Relaxed crystal structures

Hf4Se (I-42d), relaxed in r2SCAN:
{"group": "I-42d", "cell": {"a": 8.311, "c": 6.129}, "sites": [["Hf", "16e", 0.0661, 0.1952, 0.3703], ["Se", "4a", 0, 0, 0]]}

HfSnSe (P4/nmm), relaxed in r2SCAN:
{"group": "P4/nmm", "origin": 2, "cell": {"a": 3.957, "c": 8.31}, "sites": [["Hf", "2c", 0.25, 0.25, 0.2792], ["Sn", "2a", 0.75, 0.25, 0], ["Se", "2c", 0.25, 0.25, 0.6179]]}

HfSeI (P42/mmc), relaxed in r2SCAN:
{"group": "P4_2/mmc", "cell": {"a": 7.968, "c": 5.268}, "sites": [["Hf", "4j", 0.2118, 0, 0], ["Se", "4l", 0.2608, 0, 0.5], ["I", "4k", 0.2386, 0.5, 0.5]]}

HfSeI (Pmmn), relaxed in r2SCAN:
{"group": "Pmmn", "origin": 2, "cell": {"a": 5.243, "b": 3.885, "c": 8.813}, "sites": [["Hf", "2b", 0.25, 0.75, 0.0895], ["Se", "2a", 0.25, 0.25, 0.8782], ["I", "2a", 0.25, 0.25, 0.339]]}
